Relaxed structures: Pnma NiSi(111) on P63/mmc Al5C3N(0001)

2 cells of NiSi(111) on 8 of Al5C3N(0001), with [01-1] along [11-20]; the film is strained by +2.6% and −1.8% in the plane and +0.0% along its normal. The learned potential PET-MAD placed the film on the substrate, for up to three pairs of terminations. DFT then relaxed up to 6 Å on each side of the interface, with the rest of the substrate held and the rest of the film rigid, and the same atoms of each slab alone.

The interface (80 Al, 48 C, 16 N, 40 Ni and 40 Si atoms), relaxed in r2SCAN+rVV10:
224
Lattice="-6.6445 0 0 3.3223 -11.5086 0 0 0 44.8" pbc="T T F"
N -1.659 -8.635 6.569
N 1.663 -8.635 6.569
N -3.32 -5.758 6.569
N 0.002 -5.758 6.569
N -4.981 -2.88 6.569
N -1.659 -2.88 6.569
N -6.642 -0.003 6.569
N -3.32 -0.003 6.569
Al -1.66 -10.553 6.708
Al 1.663 -10.553 6.708
Al -3.321 -7.676 6.708
Al 0.002 -7.676 6.708
Al -4.982 -4.798 6.708
Al -1.66 -4.798 6.708
Al -3.321 -1.921 6.708
Al 0.002 -1.921 6.708
Al -1.66 -8.635 8.6
Al 1.663 -8.635 8.6
Al -3.321 -5.758 8.6
Al 0.001 -5.758 8.6
Al -4.982 -2.881 8.6
Al -1.66 -2.881 8.6
Al -3.321 -0.004 8.6
Al 0.001 -0.004 8.6
C -1.659 -10.553 8.92
C 1.663 -10.553 8.92
C -3.32 -7.676 8.92
C 0.002 -7.676 8.92
C -4.981 -4.799 8.92
C -1.659 -4.799 8.92
C -3.32 -1.922 8.92
C 0.002 -1.922 8.92
Al -1.661 -10.549 10.831
Al 1.661 -10.549 10.831
Al -3.322 -7.672 10.831
Al 0 -7.672 10.831
Al -4.983 -4.795 10.831
Al -1.661 -4.795 10.831
Al -3.322 -1.918 10.831
Al 0 -1.918 10.831
C -1.661 -8.632 11.821
C 1.661 -8.632 11.821
C -3.322 -5.754 11.821
C 0 -5.754 11.821
C -4.983 -2.877 11.821
C -1.661 -2.877 11.821
C -3.322 0 11.821
C 0 0 11.821
Al -3.322 -9.591 12.813
Al 0 -9.591 12.813
Al -1.661 -6.713 12.813
Al 1.661 -6.713 12.813
Al -3.322 -3.836 12.813
Al 0 -3.836 12.813
Al -4.983 -0.959 12.813
Al -1.661 -0.959 12.813
C -3.322 -9.591 14.729
C 0 -9.591 14.729
C -1.661 -6.713 14.729
C 1.661 -6.713 14.729
C -3.322 -3.836 14.729
C 0 -3.836 14.729
C -4.983 -0.959 14.729
C -1.661 -0.959 14.729
Al -1.661 -8.632 15.02
Al 1.661 -8.632 15.02
Al -3.322 -5.754 15.02
Al 0 -5.754 15.02
Al -4.983 -2.877 15.02
Al -1.661 -2.877 15.02
Al -3.322 0 15.02
Al 0 0 15.02
Al -3.322 -9.591 17.011
Al 0 -9.591 17.011
N -1.661 -8.632 17.011
N 1.661 -8.632 17.011
Al -1.661 -6.713 17.011
Al 1.661 -6.713 17.011
N -3.322 -5.754 17.011
N 0 -5.754 17.011
Al -3.322 -3.836 17.011
Al 0 -3.836 17.011
N -4.983 -2.877 17.011
N -1.661 -2.877 17.011
Al -4.983 -0.959 17.011
Al -1.661 -0.959 17.011
N -3.322 0 17.011
N 0 0 17.011
Al -1.661 -8.632 19.001
Al 1.661 -8.632 19.001
Al -3.322 -5.754 19.001
Al 0 -5.754 19.001
Al -4.983 -2.877 19.001
Al -1.661 -2.877 19.001
Al -3.322 0 19.001
Al 0 0 19.001
C -3.322 -9.591 19.293
C 0 -9.591 19.293
C -1.661 -6.713 19.293
C 1.661 -6.713 19.293
C -3.322 -3.836 19.293
C 0 -3.836 19.293
C -4.983 -0.959 19.293
C -1.661 -0.959 19.293
Al -3.292 -9.613 21.198
Al 0.002 -9.566 21.213
Al -1.633 -6.704 21.214
Al 1.647 -6.724 21.208
Al -3.346 -3.826 21.198
Al -0.017 -3.832 21.217
Al -1.686 -0.963 21.213
Al -4.97 -0.941 21.216
C -3.299 -11.495 22.186
C -1.62 -8.633 22.211
C 1.653 -8.622 22.189
C -0.027 -5.762 22.237
C -3.343 -5.742 22.167
C -4.981 -2.875 22.215
C -1.69 -2.861 22.208
C -3.315 -0.008 22.237
Al -3.295 -7.692 23.131
Al -1.656 -10.51 23.242
Al 1.718 -10.52 23.152
Al -5.009 -4.805 23.172
Al -1.739 -4.754 23.188
Al -0.007 -1.907 23.181
Al 0.021 -7.69 23.304
Al -3.337 -1.933 23.254
C 1.749 -10.514 25.028
C -3.247 -7.695 25
C -5.051 -4.825 25.068
C -1.794 -4.72 25.088
C -0.005 -1.905 25.085
Al 0.085 -11.419 25.238
C -1.61 -10.519 25.169
C -3.355 -1.883 25.246
C 0.047 -7.635 25.323
Al -3.4 -5.841 25.331
Al -0.132 -5.653 25.344
Al 1.819 -8.619 25.508
Al -5.065 -2.925 25.46
Al -6.581 -0.014 25.473
Al -1.627 -2.807 25.617
Al -1.683 -8.609 25.689
Ni 1.75 -10.564 27.042
Ni 1.403 -5.007 27.103
Ni -2.37 -4.658 27.057
Ni -1.005 -10.783 27.233
Si -3.688 -1.491 27.209
Si 0.439 -7.265 27.319
Ni -5.799 -2.426 27.863
Si -2.944 -10.108 28.099
Si -2.777 -6.532 28.091
Si -0.744 -0.783 28.136
Ni -1.508 -8.355 28.19
Si -0.457 -4.258 28.174
Ni 2.346 -8.309 28.27
Ni -2.014 -2.602 28.305
Si 0.41 -9.545 28.505
Si -3.969 -3.794 28.488
Ni -2.79 -0.278 29.12
Ni -0.691 -6.188 29.34
Ni -4.642 -6.038 29.304
Ni -5.522 -0.421 29.417
Si -5.828 -2.61 30.174
Si -0.881 -8.36 30.336
Ni -2.82 -9.572 30.397
Ni -1.154 -3.852 30.424
Si -2.517 -2.046 30.543
Si 2.475 -11.491 30.575
Si -4.199 -7.806 30.585
Si -2.602 -5.751 30.575
Ni 1.083 -9.69 30.734
Ni -3.926 -3.933 30.766
Si -0.857 -10.905 30.904
Si 0.694 -5.103 30.931
Ni 0.497 -7.302 31.719
Ni -4.491 -1.57 31.687
Ni -2.285 -7.554 31.998
Ni -0.602 -1.797 31.965
Si -2.543 -9.767 32.698
Si -0.882 -4.012 32.698
Ni 2.138 -10.965 32.898
Ni -2.845 -5.21 32.898
Si 0.776 -9.161 33.043
Si -4.208 -3.406 33.043
Si -4.237 -7.098 33.086
Si -2.576 -1.344 33.086
Ni -0.616 -11.047 33.231
Ni 1.045 -5.293 33.231
Si -0.917 -6.492 33.431
Si -5.9 -0.738 33.431
Ni -1.19 -8.705 34.175
Ni 0.471 -2.95 34.175
Ni -3.939 -8.93 34.403
Ni -2.278 -3.176 34.403
Si 2.443 -11.129 35.193
Si -2.541 -5.374 35.193
Ni -4.505 -6.565 35.333
Ni -2.844 -0.81 35.333
Si -0.866 -10.531 35.548
Si 0.795 -4.777 35.548
Si 0.743 -8.46 35.56
Si -4.24 -2.706 35.56
Ni -0.633 -6.671 35.725
Ni -5.617 -0.917 35.725
Si -2.616 -7.846 35.874
Si -0.955 -2.092 35.874
Ni -2.84 -10.068 36.628
Ni -1.179 -4.314 36.628
Ni 1.059 -10.292 36.931
Ni -3.925 -4.538 36.931
Si -4.176 -6.651 37.706
Si -2.515 -0.896 37.706
Ni 0.543 -7.998 37.819
Ni -4.441 -2.244 37.819
Ni -2.12 -7.904 38.047
Ni -0.458 -2.15 38.047
Si -0.924 -9.854 38.073
Si -0.629 -6.117 38.083
Si 0.737 -4.099 38.073
Si -5.612 -0.363 38.083
Si 2.523 -9.024 38.237
Si -2.46 -3.27 38.237

The strained slab of Pnma NiSi(111) alone (40 Ni and 40 Si atoms), relaxed in r2SCAN+rVV10:
80
Lattice="-6.6445 0 0 3.3223 -11.5086 0 0 0 25.6" pbc="T T F"
Ni 1.876 -10.415 7.197
Ni -3.107 -4.661 7.196
Ni -0.759 -10.754 7.554
Ni 0.902 -5 7.554
Si 0.733 -7.179 7.842
Si -4.25 -1.424 7.842
Si -2.775 -10.108 8.116
Si -1.114 -4.353 8.116
Si -2.6 -6.498 8.23
Si -0.938 -0.744 8.23
Ni -1.317 -8.325 8.292
Ni 0.345 -2.571 8.292
Ni -4.009 -8.289 8.54
Ni -2.348 -2.535 8.54
Si 0.635 -9.468 8.712
Si -4.349 -3.713 8.711
Ni -4.528 -5.989 9.451
Ni -2.866 -0.234 9.451
Ni -0.622 -6.159 9.569
Ni -5.606 -0.404 9.569
Si -0.898 -8.332 10.468
Si -5.881 -2.578 10.468
Ni -2.834 -9.585 10.568
Ni -1.173 -3.831 10.568
Si 2.412 -11.481 10.755
Si -4.204 -7.792 10.771
Si -2.571 -5.727 10.755
Si -2.543 -2.037 10.771
Ni 1.039 -9.685 10.966
Ni -3.945 -3.93 10.966
Si -0.952 -10.863 11.11
Si 0.71 -5.109 11.11
Ni 0.471 -7.302 11.909
Ni -4.513 -1.548 11.909
Ni -2.288 -7.537 12.17
Ni -0.626 -1.782 12.17
Si -2.559 -9.746 12.89
Si -0.898 -3.992 12.89
Ni 2.123 -10.944 13.09
Ni -2.861 -5.19 13.09
Si 0.76 -9.14 13.235
Si -4.223 -3.386 13.235
Si -4.253 -7.078 13.278
Si -2.592 -1.323 13.278
Ni -0.632 -11.027 13.423
Ni 1.029 -5.272 13.423
Si -0.933 -6.471 13.623
Si -5.916 -0.717 13.623
Ni -1.205 -8.684 14.367
Ni 0.456 -2.93 14.367
Ni -3.955 -8.91 14.595
Ni -2.294 -3.155 14.595
Si 2.427 -11.108 15.385
Si -2.556 -5.354 15.385
Ni -4.521 -6.544 15.525
Ni -2.859 -0.79 15.525
Si -0.881 -10.51 15.74
Si 0.78 -4.756 15.74
Si 0.727 -8.439 15.752
Si -4.256 -2.685 15.752
Ni -0.649 -6.65 15.917
Ni -5.632 -0.896 15.917
Si -2.631 -7.825 16.066
Si -0.97 -2.071 16.066
Ni -2.856 -10.048 16.82
Ni -1.194 -4.293 16.82
Ni 1.043 -10.272 17.123
Ni -3.94 -4.517 17.123
Si -4.192 -6.63 17.898
Si -2.531 -0.876 17.898
Ni 0.527 -7.978 18.011
Ni -4.456 -2.223 18.011
Ni -2.135 -7.883 18.239
Ni -0.474 -2.129 18.239
Si -0.94 -9.833 18.265
Si -0.644 -6.097 18.275
Si 0.721 -4.079 18.265
Si -5.628 -0.342 18.275
Si 2.508 -9.004 18.429
Si -2.475 -3.25 18.429

The interface (80 Al, 48 C, 16 N, 40 Ni and 40 Si atoms), relaxed in r2SCAN+rVV10:
224
Lattice="-6.6445 0 0 3.3223 -11.5086 0 0 0 46.08" pbc="T T F"
N -1.659 -8.635 7.122
N 1.663 -8.635 7.122
N -3.32 -5.758 7.122
N 0.002 -5.758 7.122
N -4.981 -2.88 7.122
N -1.659 -2.88 7.122
N -6.642 -0.003 7.122
N -3.32 -0.003 7.122
Al -1.66 -10.553 7.262
Al 1.663 -10.553 7.262
Al -3.321 -7.676 7.262
Al 0.002 -7.676 7.262
Al -4.982 -4.798 7.262
Al -1.66 -4.798 7.262
Al -3.321 -1.921 7.262
Al 0.002 -1.921 7.262
Al -1.66 -8.635 9.153
Al 1.663 -8.635 9.153
Al -3.321 -5.758 9.153
Al 0.001 -5.758 9.153
Al -4.982 -2.881 9.153
Al -1.66 -2.881 9.153
Al -3.321 -0.004 9.153
Al 0.001 -0.004 9.153
C -1.659 -10.553 9.473
C 1.663 -10.553 9.473
C -3.32 -7.676 9.473
C 0.002 -7.676 9.473
C -4.981 -4.799 9.473
C -1.659 -4.799 9.473
C -3.32 -1.922 9.473
C 0.002 -1.922 9.473
Al -1.661 -10.549 11.384
Al 1.661 -10.549 11.384
Al -3.322 -7.672 11.384
Al 0 -7.672 11.384
Al -4.983 -4.795 11.384
Al -1.661 -4.795 11.384
Al -3.322 -1.918 11.384
Al 0 -1.918 11.384
C -1.661 -8.632 12.375
C 1.661 -8.632 12.375
C -3.322 -5.754 12.375
C 0 -5.754 12.375
C -4.983 -2.877 12.375
C -1.661 -2.877 12.375
C -3.322 0 12.375
C 0 0 12.375
Al -3.322 -9.591 13.366
Al 0 -9.591 13.366
Al -1.661 -6.713 13.366
Al 1.661 -6.713 13.366
Al -3.322 -3.836 13.366
Al 0 -3.836 13.366
Al -4.983 -0.959 13.366
Al -1.661 -0.959 13.366
C -3.322 -9.591 15.282
C 0 -9.591 15.282
C -1.661 -6.713 15.282
C 1.661 -6.713 15.282
C -3.322 -3.836 15.282
C 0 -3.836 15.282
C -4.983 -0.959 15.282
C -1.661 -0.959 15.282
Al -1.661 -8.632 15.574
Al 1.661 -8.632 15.574
Al -3.322 -5.754 15.574
Al 0 -5.754 15.574
Al -4.983 -2.877 15.574
Al -1.661 -2.877 15.574
Al -3.322 0 15.574
Al 0 0 15.574
Al -3.322 -9.591 17.564
Al 0 -9.591 17.564
N -1.661 -8.632 17.564
N 1.661 -8.632 17.564
Al -1.661 -6.713 17.564
Al 1.661 -6.713 17.564
N -3.322 -5.754 17.564
N 0 -5.754 17.564
Al -3.322 -3.836 17.564
Al 0 -3.836 17.564
N -4.983 -2.877 17.564
N -1.661 -2.877 17.564
Al -4.983 -0.959 17.564
Al -1.661 -0.959 17.564
N -3.322 0 17.564
N 0 0 17.564
Al -1.661 -8.632 19.554
Al 1.661 -8.632 19.554
Al -3.322 -5.754 19.554
Al 0 -5.754 19.554
Al -4.983 -2.877 19.554
Al -1.661 -2.877 19.554
Al -3.322 0 19.554
Al 0 0 19.554
C -3.322 -9.591 19.846
C 0 -9.591 19.846
C -1.661 -6.713 19.846
C 1.661 -6.713 19.846
C -3.322 -3.836 19.846
C 0 -3.836 19.846
C -4.983 -0.959 19.846
C -1.661 -0.959 19.846
Al -0.019 -9.603 21.75
Al -3.298 -9.598 21.763
Al -1.662 -6.703 21.776
Al 1.623 -6.701 21.753
Al -3.341 -3.855 21.764
Al -0.007 -3.831 21.771
Al -1.635 -0.968 21.754
Al -4.991 -0.949 21.758
C -0.012 -11.502 22.724
C 1.635 -8.624 22.701
C -1.644 -2.888 22.75
C -1.68 -8.654 22.776
C -0.012 -5.759 22.801
C -3.352 -5.723 22.767
C -4.987 -2.894 22.774
C -6.618 -0.011 22.764
Al 1.667 -10.543 23.704
Al -0.004 -7.724 23.741
Al -3.406 -7.631 23.684
Al -3.276 -1.894 23.681
Al -1.634 -10.604 23.819
Al -5.018 -4.794 23.805
Al -1.697 -4.794 23.805
Al -0.004 -1.911 23.777
C 1.698 -10.539 25.58
C -3.447 -7.606 25.567
C -3.243 -1.893 25.562
C -0.059 -7.752 25.65
C 0.031 -1.915 25.691
C -1.629 -10.556 25.811
Al -1.819 -8.566 25.774
C -5.067 -4.766 25.81
C -1.715 -4.806 25.758
Al -4.882 -2.77 25.84
Al 1.645 -8.661 26.027
Al -0.101 -5.861 25.955
Al -1.659 -2.869 26.047
Al -3.163 -0.048 26.098
Al 3.27 -11.503 26.156
Al -3.38 -5.769 26.206
Si -1.334 -10.186 27.74
Ni -0.616 -7.946 27.681
Si 1.074 -4.359 27.728
Ni 0.474 -2.149 27.72
Ni -1.18 -5.297 28.128
Si -2.665 -7.27 28.398
Si 2.26 -9.311 28.52
Si -1.496 -1.454 28.54
Ni -3.272 -11.256 28.64
Si -2.598 -3.573 28.598
Ni 0.587 -11.154 28.742
Ni -3.894 -5.486 28.767
Si 0.746 -6.624 28.858
Si -4.608 -0.946 28.858
Ni -4.614 -3.127 29.558
Ni -2.306 -9.056 29.729
Ni 0.4 -8.836 29.734
Ni -0.638 -3.29 29.819
Si -0.971 -5.457 30.506
Si -2.609 -11.192 30.744
Ni -2.913 -6.705 30.834
Ni -1.248 -0.893 30.812
Si 0.729 -10.613 31.028
Si 2.369 -8.597 30.978
Si -4.252 -4.889 30.994
Si -2.603 -2.811 30.981
Ni 0.982 -6.764 31.144
Ni -3.981 -1.006 31.113
Si -1.028 -7.928 31.317
Si -5.949 -2.228 31.315
Ni -1.235 -10.136 32.127
Ni 0.398 -4.42 32.074
Ni 2.638 -10.395 32.413
Ni -2.332 -4.628 32.356
Si -2.612 -6.845 33.099
Si -0.951 -1.091 33.099
Ni 2.07 -8.043 33.3
Ni -2.914 -2.289 33.3
Si 0.707 -6.239 33.445
Si -4.276 -0.485 33.445
Si 0.677 -9.931 33.488
Si -4.306 -4.177 33.488
Ni -0.685 -8.126 33.633
Ni -5.669 -2.372 33.633
Si -2.647 -9.325 33.833
Si -0.986 -3.571 33.833
Ni -1.26 -5.777 34.558
Ni -6.243 -0.022 34.558
Ni -4.016 -6.01 34.812
Ni -2.355 -0.256 34.812
Si -4.254 -8.211 35.588
Si -2.592 -2.457 35.588
Ni 0.412 -9.404 35.762
Ni -4.571 -3.65 35.762
Si -1.005 -11.28 35.925
Si -0.94 -7.606 35.939
Si 0.656 -5.525 35.925
Si -5.923 -1.852 35.939
Ni -2.358 -9.49 36.138
Ni -0.697 -3.736 36.138
Si 2.309 -10.692 36.265
Si -2.674 -4.938 36.265
Ni -2.893 -7.124 37.04
Ni -1.232 -1.369 37.04
Ni 1.003 -7.324 37.251
Ni -3.98 -1.57 37.251
Si 0.753 -9.485 38.118
Si -4.23 -3.73 38.118
Ni -1.134 -10.794 38.184
Ni 0.527 -5.04 38.184
Ni 2.85 -10.685 38.414
Si -0.944 -6.863 38.423
Ni -2.134 -4.931 38.414
Si -5.928 -1.108 38.423
Si -2.206 -8.9 38.58
Si -0.544 -3.145 38.58
Si -4.157 -6.096 38.738
Si -2.496 -0.341 38.738
Ni 2.392 -8.284 39.022
Ni -2.592 -2.53 39.022

The strained slab of Pnma NiSi(111) alone (40 Ni and 40 Si atoms), relaxed in r2SCAN+rVV10:
80
Lattice="-6.6445 0 0 3.3223 -11.5086 0 0 0 25.6" pbc="T T F"
Ni -1.023 -7.886 7.201
Ni -6.006 -2.132 7.2
Si -1.102 -10.074 7.462
Si 0.559 -4.32 7.462
Si -3.059 -7.236 7.677
Si -1.397 -1.481 7.677
Ni -3.133 -11.222 7.844
Si 2.312 -9.294 7.803
Ni -1.472 -5.468 7.844
Si -2.672 -3.54 7.803
Ni 0.846 -11.111 8.077
Si 0.605 -6.666 8.119
Ni -4.137 -5.357 8.077
Si -4.378 -0.911 8.119
Ni 0.369 -8.832 8.99
Ni -4.615 -3.077 8.99
Ni -2.375 -9.042 9.183
Ni -0.714 -3.288 9.183
Si -2.633 -11.221 9.988
Si -0.972 -5.466 9.988
Ni -2.94 -6.682 10.12
Ni -1.279 -0.928 10.12
Si 0.688 -10.638 10.32
Si 2.31 -8.58 10.314
Si -4.295 -4.884 10.32
Si -2.674 -2.825 10.314
Ni 0.947 -6.777 10.486
Ni -4.037 -1.023 10.486
Si -1.038 -7.953 10.662
Si 0.623 -2.199 10.662
Ni -1.284 -10.165 11.449
Ni 0.377 -4.411 11.449
Ni 2.612 -10.396 11.709
Ni -2.371 -4.642 11.709
Si -2.647 -6.851 12.432
Si -0.986 -1.097 12.432
Ni 2.034 -8.049 12.633
Ni -2.949 -2.295 12.633
Si 0.642 -9.937 12.82
Si 0.672 -6.245 12.778
Si -4.341 -4.183 12.82
Si -4.311 -0.491 12.778
Ni -0.72 -8.132 12.966
Ni -5.704 -2.378 12.966
Si -2.682 -9.331 13.165
Si -1.021 -3.577 13.165
Ni -1.295 -5.783 13.891
Ni -6.278 -0.028 13.891
Ni -4.051 -6.016 14.145
Ni -2.39 -0.262 14.145
Si 2.356 -8.217 14.921
Si -2.628 -2.463 14.921
Ni 0.377 -9.41 15.095
Ni -4.606 -3.656 15.095
Si -1.04 -11.286 15.258
Si -0.975 -7.613 15.272
Si 0.621 -5.532 15.258
Si -5.959 -1.858 15.272
Ni -2.393 -9.496 15.471
Ni -0.732 -3.742 15.471
Si 2.274 -10.698 15.598
Si -2.71 -4.944 15.598
Ni -2.929 -7.13 16.373
Ni -1.268 -1.376 16.373
Ni 0.968 -7.33 16.584
Ni -4.016 -1.576 16.584
Ni -1.169 -10.8 17.517
Si 0.718 -9.491 17.451
Ni 0.492 -5.046 17.517
Si -4.265 -3.737 17.451
Ni 2.815 -10.692 17.747
Ni -2.169 -4.937 17.747
Si -0.98 -6.869 17.756
Si -5.963 -1.115 17.756
Si -2.241 -8.906 17.913
Si -0.58 -3.152 17.913
Si -4.193 -6.102 18.071
Si -2.531 -0.347 18.071
Ni 2.357 -8.291 18.355
Ni -2.627 -2.536 18.355

The interface (80 Al, 48 C, 16 N, 40 Ni and 40 Si atoms), relaxed in r2SCAN+rVV10:
224
Lattice="-6.6445 0 0 3.3223 -11.5086 0 0 0 46.08" pbc="T T F"
Al -1.662 -8.633 7.086
Al 1.661 -8.633 7.086
Al -3.323 -5.755 7.086
Al -0.001 -5.755 7.086
Al -4.984 -2.878 7.086
Al -1.662 -2.878 7.086
Al -3.323 -0.001 7.086
Al -0.001 -0.001 7.086
C -3.323 -9.591 7.329
C 0 -9.591 7.329
C -1.662 -6.714 7.329
C 1.661 -6.714 7.329
C -3.323 -3.837 7.329
C 0 -3.837 7.329
C -4.984 -0.96 7.329
C -1.662 -0.96 7.329
Al -3.319 -9.593 9.271
Al 0.004 -9.593 9.271
Al -1.658 -6.716 9.271
Al 1.665 -6.716 9.271
Al -3.319 -3.839 9.271
Al 0.003 -3.839 9.271
Al -4.98 -0.961 9.271
Al -1.658 -0.961 9.271
C -1.66 -8.633 10.278
C 1.662 -8.633 10.278
C -3.321 -5.756 10.278
C 0.001 -5.756 10.278
C -4.983 -2.879 10.278
C -1.66 -2.879 10.278
C -3.321 -0.002 10.278
C 0.001 -0.002 10.278
Al -1.661 -10.551 11.262
Al 1.662 -10.551 11.262
Al -3.322 -7.674 11.262
Al 0 -7.674 11.262
Al -4.983 -4.797 11.262
Al -1.661 -4.797 11.262
Al -3.322 -1.919 11.262
Al 0 -1.919 11.262
C -1.661 -10.55 13.176
C 1.661 -10.55 13.176
C -3.322 -7.672 13.176
C 0 -7.672 13.176
C -4.983 -4.795 13.176
C -1.661 -4.795 13.176
C -3.322 -1.918 13.176
C 0 -1.918 13.176
Al -1.661 -8.632 13.468
Al 1.661 -8.632 13.468
Al -3.322 -5.754 13.468
Al 0 -5.754 13.468
Al -4.983 -2.877 13.468
Al -1.661 -2.877 13.468
Al -3.322 0 13.468
Al 0 0 13.468
Al -1.661 -10.55 15.459
Al 1.661 -10.55 15.459
N -1.661 -8.632 15.459
N 1.661 -8.632 15.459
Al -3.322 -7.672 15.459
Al 0 -7.672 15.459
N -3.322 -5.754 15.459
N 0 -5.754 15.459
Al -4.983 -4.795 15.459
Al -1.661 -4.795 15.459
N -4.983 -2.877 15.459
N -1.661 -2.877 15.459
Al -3.322 -1.918 15.459
Al 0 -1.918 15.459
N -3.322 0 15.459
N 0 0 15.459
Al -1.661 -8.632 17.449
Al 1.661 -8.632 17.449
Al -3.322 -5.754 17.449
Al 0 -5.754 17.449
Al -4.983 -2.877 17.449
Al -1.661 -2.877 17.449
Al -3.322 0 17.449
Al 0 0 17.449
C -1.661 -10.55 17.741
C 1.661 -10.55 17.741
C -3.322 -7.672 17.741
C 0 -7.672 17.741
C -4.983 -4.795 17.741
C -1.661 -4.795 17.741
C -3.322 -1.918 17.741
C 0 -1.918 17.741
Al -1.661 -10.55 19.656
Al 1.661 -10.55 19.656
Al -3.322 -7.672 19.656
Al 0 -7.672 19.656
Al -4.983 -4.795 19.656
Al -1.661 -4.795 19.656
Al -3.322 -1.918 19.656
Al 0 -1.918 19.656
C -1.661 -8.632 20.648
C 1.661 -8.632 20.648
C -3.322 -5.754 20.648
C 0 -5.754 20.648
C -4.983 -2.877 20.648
C -1.661 -2.877 20.648
C -3.322 0 20.648
C 0 0 20.648
Al -1.661 -6.721 21.637
Al 1.664 -6.71 21.64
Al -1.66 -0.961 21.584
Al -3.339 -9.609 21.657
Al -0.007 -9.612 21.656
Al -3.3 -3.812 21.663
Al -0.008 -3.818 21.661
Al -4.987 -0.944 21.666
C -1.657 -0.966 23.437
C -3.36 -9.599 23.585
C -0.025 -9.608 23.582
C -1.661 -6.726 23.558
C 1.666 -6.701 23.565
C -3.284 -3.809 23.594
C 0.004 -3.824 23.592
C -4.988 -0.942 23.584
Al -1.694 -8.646 23.849
Al -0.008 -5.751 23.85
Al 1.628 -8.623 23.857
Al -3.308 -5.735 23.859
Al -4.964 -2.863 23.863
Al -1.635 -2.793 23.918
Al -3.258 -0.057 23.898
Al -0.066 -0.04 23.899
Al -0.031 -9.652 25.748
Al -3.359 -9.62 25.797
Al -1.67 -6.705 25.774
Al 1.685 -6.672 25.77
Al 0.019 -3.853 25.788
Al -3.291 -3.837 25.822
Al -4.978 -0.919 25.759
N -1.697 -8.632 25.89
N 1.626 -8.616 25.894
N -0.004 -5.768 25.874
N -3.305 -5.744 25.861
N -4.967 -2.864 25.864
N -3.3 -0.026 25.871
N -0.022 -0.012 25.881
N -1.628 -2.856 26.001
Al -1.66 -0.904 26.386
Ni 0.789 -8.335 27.721
Ni -4.79 -2.781 27.816
Ni -1.941 -8.749 27.88
Ni -0.872 -2.958 28.011
Si -0.599 -5.131 28.516
Si -2.708 -10.763 28.595
Ni -2.627 -6.266 28.807
Si 0.68 -10.167 28.925
Si -3.941 -8.136 28.913
Si -4.039 -4.505 28.916
Si -2.847 -2.313 28.882
Ni -1.408 -0.517 28.965
Ni 1.289 -6.314 29.177
Ni -4.111 -0.479 29.18
Si -0.678 -7.53 29.256
Si -6.077 -1.692 29.253
Ni 0.607 -3.926 30.017
Ni -1.247 -9.712 30.144
Ni -2.11 -4.14 30.196
Ni 2.683 -9.92 30.39
Si -2.466 -6.311 31.051
Si -0.802 -0.619 31.139
Ni -2.752 -1.79 31.221
Ni -4.408 -7.553 31.258
Si 0.737 -9.431 31.442
Si 0.87 -5.74 31.393
Si -4.096 -3.695 31.401
Si -4.145 -0.018 31.429
Ni -0.544 -7.614 31.573
Ni -5.51 -1.899 31.571
Si -2.543 -8.796 31.806
Si -0.816 -3.109 31.753
Ni -1.117 -5.285 32.541
Ni -2.784 -11.031 32.567
Ni 1.111 -11.254 32.805
Ni -3.869 -5.507 32.811
Si -4.147 -7.721 33.541
Si -2.486 -1.967 33.541
Ni 0.535 -8.919 33.741
Ni -4.449 -3.165 33.741
Si -0.857 -10.807 33.929
Si -0.828 -7.115 33.886
Si 0.804 -5.053 33.929
Si -5.811 -1.361 33.886
Ni -2.22 -9.002 34.074
Ni -0.559 -3.248 34.074
Si 2.463 -10.201 34.273
Si -2.52 -4.447 34.273
Ni -2.793 -6.659 35.018
Ni -1.132 -0.905 35.018
Ni 1.102 -6.885 35.246
Ni -3.881 -1.131 35.246
Si 0.839 -9.083 36.036
Si -4.144 -3.329 36.036
Ni -1.125 -10.274 36.176
Ni 0.536 -4.519 36.176
Si -2.469 -8.486 36.391
Si -0.86 -6.415 36.402
Si -0.808 -2.731 36.391
Si -5.844 -0.66 36.402
Ni 2.747 -10.38 36.568
Ni -2.237 -4.626 36.568
Si -4.219 -5.801 36.717
Si -2.558 -0.046 36.717
Ni 2.201 -8.023 37.471
Ni -2.782 -2.269 37.471
Ni -0.545 -8.247 37.773
Ni -5.528 -2.493 37.773
Si -0.796 -10.36 38.549
Si 0.865 -4.606 38.549
Ni -1.061 -5.953 38.662
Ni -6.044 -0.199 38.662
Si 2.751 -9.826 38.926
Si -2.528 -7.808 38.916
Ni -3.723 -5.859 38.889
Si -2.232 -4.072 38.926
Si -0.867 -2.054 38.916
Ni -2.062 -0.104 38.889
Si 0.92 -6.979 39.08
Si -4.063 -1.225 39.08
